Relaxed structures: Al0.0625Ga0.9375As0.625P0.375/Al0.5Ga0.5As0.5625P0.25Sb0.1875 on GaAs(001)

Each layer is strained to the substrate's lattice, and an alloy is one quasirandom cell.

Bulk Al0.5Ga0.5As0.5625P0.25Sb0.1875, strained in its (001) plane (8 Al, 9 As, 8 Ga, 4 P and 3 Sb atoms), relaxed in r2SCAN+rVV10:
32
Lattice="7.9917 0 0 0 7.9917 0 0 0 11.4689" pbc="T T T"
Ga 4.061 4.009 0.598
Ga 7.909 3.843 0.656
Al 0.001 0.127 0.834
Ga 3.995 7.989 0.761
P 2.025 0.009 2.14
P 5.966 0.004 2.134
Sb 2.012 3.997 2.141
As 5.961 3.995 2.126
Al 5.885 1.949 3.481
Al 5.989 6.051 3.547
Ga 2.113 1.87 3.568
Al 1.995 6.145 3.629
As 4.021 1.952 5.036
Sb 7.986 1.974 5.021
As 4.007 6.027 5.036
As 7.975 6.043 5.028
Ga 3.99 3.968 6.422
Al 3.962 0.013 6.503
Al 0.006 4.1 6.513
Al 0.041 7.91 6.592
P 2.026 0.008 7.907
As 5.971 0.012 7.887
As 2.024 3.99 7.903
As 5.969 3.976 7.895
Ga 2.103 6.042 9.25
Al 5.891 6.009 9.241
Ga 1.96 1.948 9.338
Ga 6.031 1.964 9.352
P 7.98 1.938 10.74
As 4.002 1.962 10.738
As 4.012 6.041 10.74
Sb 7.991 6.019 10.747

A superlattice of the two layers (14 Al, 26 As, 34 Ga, 17 P and 5 Sb atoms), relaxed in r2SCAN:
96
Lattice="7.9917 0 0 0 7.9917 0 0 0 33.6945" pbc="T T T"
Ga 3.944 4.02 0.664
Ga 0.056 4.105 0.705
Ga 3.975 7.971 0.732
Al 0.033 7.89 0.798
P 2.006 4.033 2.066
As 5.99 4.032 2.058
P 2.015 7.962 2.099
As 5.988 7.961 2.131
Ga 1.963 2.008 3.381
Ga 6.037 2.016 3.454
Ga 2.018 5.989 3.456
Ga 5.977 5.979 3.535
P 0.018 2.006 4.772
As 3.985 2.009 4.798
P 0.016 5.988 4.789
P 3.982 5.987 4.825
Ga 0.007 0.001 6.1
Ga 0.009 3.996 6.107
Ga 3.99 4.045 6.175
Ga 3.992 7.946 6.163
As 1.98 4.008 7.547
As 1.98 7.981 7.547
As 6.013 4.009 7.554
As 6.013 7.98 7.553
Ga 1.993 2.003 8.93
Ga 5.998 2.001 8.958
Ga 1.945 5.989 8.97
Ga 6.049 5.991 9.001
As 0.018 2.004 10.358
As 3.977 2.004 10.357
P 0.021 5.988 10.356
As 3.977 5.988 10.352
Ga 0.046 4.045 11.734
Al 0.06 7.943 11.704
Ga 3.945 3.998 11.785
Ga 3.936 7.989 11.76
P 1.977 4.006 13.135
As 6.009 4.005 13.128
P 1.976 7.981 13.112
As 6.014 7.977 13.053
Ga 1.943 1.989 14.445
Ga 6.049 1.957 14.474
Ga 1.984 6.002 14.475
Ga 6.008 6.031 14.508
As 3.999 1.966 15.817
P 7.987 1.959 15.844
P 4 6.029 15.782
P 7.989 6.02 15.833
Ga 7.916 3.993 17.092
Ga 4.07 4.066 17.081
Ga 3.987 7.921 17.226
Al 0.004 7.974 17.233
Sb 2.008 4.028 18.599
As 5.98 4.03 18.583
P 2.007 7.946 18.583
P 5.981 7.951 18.565
Al 5.906 1.938 19.883
Ga 2.088 1.855 19.97
Al 5.989 6.053 20.025
Al 1.997 6.141 20.119
As 4.019 1.944 21.43
Sb 7.983 1.969 21.458
As 4.011 6.026 21.508
As 7.973 6.041 21.503
Al 3.962 0.027 22.943
Ga 3.99 3.948 22.858
Al 0.004 4.089 22.963
Al 0.039 7.917 23.046
As 5.967 0.018 24.335
As 2.025 3.983 24.347
As 5.965 3.969 24.34
P 2.027 0.015 24.353
Ga 2.102 6.043 25.693
Al 5.889 6.008 25.682
Ga 1.959 1.949 25.79
Ga 6.03 1.965 25.803
P 7.978 1.939 27.19
As 4.002 1.964 27.186
As 4.012 6.041 27.186
Sb 7.988 6.019 27.197
Ga 4.057 4.008 28.513
Ga 7.907 3.839 28.58
Ga 3.997 0.001 28.677
Al 7.986 0.133 28.753
P 2.024 0.022 30.05
As 5.953 3.992 30.044
P 5.962 0.016 30.063
Sb 2.014 3.99 30.065
Al 5.868 1.961 31.421
Ga 2.12 1.865 31.505
Al 5.988 6.048 31.455
Al 1.992 6.157 31.524
Sb 7.982 1.972 32.945
As 3.998 6.03 32.923
As 7.979 6.048 32.916
As 4.012 1.966 33.001
